Relaxed structures: Ge/In0.3125Ga0.6875As on GaAs(110)

Each layer is strained to the substrate's lattice, and an alloy is one quasirandom cell.

A superlattice of the two layers (As32Ga22Ge64In10), relaxed in r2SCAN:
128
Lattice="7.9917 0 0 0 11.302 0 0 0 32.6185" pbc="T T T"
Ge 5.98 4.301 0.943
Ge 1.997 9.915 0.941
Ge 5.994 9.885 0.94
Ge 4.011 0.004 1
Ge 2.005 4.37 1.04
Ge 4.011 5.736 1.03
Ge 7.973 5.726 0.989
Ge 7.975 0.004 1.051
Ge 3.996 1.512 2.948
Ge 7.988 1.507 2.984
Ge 1.994 2.928 3.003
Ge 5.994 2.928 2.969
Ge 4.001 7.193 2.991
Ge 7.982 7.176 2.97
Ge 1.992 8.586 2.987
Ge 5.996 8.587 3.005
Ge 0 0.106 4.988
Ge 3.991 0.103 4.961
Ge 1.996 4.324 5.006
Ge 5.99 4.329 4.978
Ge 3.992 5.741 4.968
Ge 7.991 5.739 4.962
Ge 1.993 9.988 4.989
Ge 5.993 9.999 4.998
Ge 3.992 1.514 6.965
Ge 7.989 1.519 6.979
Ge 1.996 2.928 7.008
Ge 5.989 2.928 6.985
Ge 3.994 7.153 6.973
Ge 7.988 7.153 6.969
Ge 1.996 8.568 6.983
Ge 5.99 8.57 6.991
Ge 3.994 0.096 8.958
Ge 7.987 0.096 8.96
Ge 1.996 4.336 9.008
Ge 5.989 4.334 8.993
Ge 3.994 5.752 8.982
Ge 7.987 5.75 8.981
Ge 1.994 9.99 8.976
Ge 5.991 9.985 8.993
Ge 3.993 1.493 10.964
Ge 7.988 1.497 10.956
Ge 1.996 2.911 11.002
Ge 5.99 2.912 10.993
Ge 3.991 7.18 10.972
Ge 7.989 7.178 10.974
Ge 1.995 8.589 10.982
Ge 5.99 8.587 11.009
Ge 3.992 0.095 12.972
Ge 7.99 0.098 12.953
Ge 1.996 4.367 12.976
Ge 5.99 4.378 12.962
Ge -0.001 5.768 12.969
Ge 3.991 5.77 12.963
Ge 1.993 9.979 13.001
Ge 5.993 9.983 13.037
Ge 4.003 1.537 14.934
Ge 7.981 1.537 14.908
Ge 1.995 2.918 14.942
Ge 5.993 2.927 14.922
Ge 1.993 8.458 14.938
Ge 3.995 7.063 15.032
Ge 7.989 7.05 15.048
Ge 5.995 8.461 14.989
In 4.024 0.039 17.026
In 7.959 0.028 16.98
Ga 4.009 5.599 16.997
Ga 7.976 5.595 17.033
As 1.999 9.757 16.983
As 2.007 4.184 17.054
As 5.984 4.158 17.057
As 5.99 9.671 17.114
As 0.006 1.468 19.133
Ga 2.025 2.811 19.111
As 4.086 6.812 19.119
As 7.902 6.85 19.146
In 2.016 8.328 19.142
Ga 5.976 8.288 19.132
Ga 5.976 2.804 19.154
As 3.999 1.375 19.261
As 1.999 4.256 21.074
As 5.995 4.152 21.217
Ga 4.029 5.567 21.207
Ga 7.96 5.571 21.213
As 5.911 9.644 21.177
Ga 4.044 11.199 21.223
In 7.958 11.214 21.199
As 2.094 9.769 21.299
As 4.109 1.309 23.198
In 2.028 2.821 23.232
As 7.894 1.399 23.289
Ga 5.978 2.813 23.259
As 0.004 6.917 23.271
As 3.996 6.894 23.28
Ga 2.015 8.314 23.258
Ga 5.981 8.302 23.253
As 5.978 4.124 25.334
As 5.99 9.572 25.35
As 2.001 9.687 25.25
As 2.011 4.221 25.422
Ga 4.026 5.562 25.355
Ga 7.96 5.556 25.353
In 4.035 11.237 25.388
In 7.953 11.226 25.388
Ga 2.023 2.839 27.435
Ga 5.98 2.829 27.443
As 4.095 6.83 27.438
As 7.896 6.854 27.439
In 2.013 8.331 27.442
Ga 5.981 8.3 27.415
As 0.007 1.485 27.459
As 4 1.4 27.55
As 1.999 4.242 29.414
As 5.914 9.673 29.432
As 5.996 4.122 29.535
Ga 4.034 5.56 29.519
Ga 7.956 5.565 29.508
Ga 4.045 11.211 29.513
In 7.959 11.236 29.533
As 2.094 9.793 29.579
As 4.096 1.285 31.539
As 0.002 7.031 31.509
As 3.997 7.002 31.541
In 2.031 2.845 31.594
Ga 5.97 2.83 31.622
Ga 2.015 8.447 31.61
Ga 5.981 8.447 31.567
As 7.901 1.377 31.676
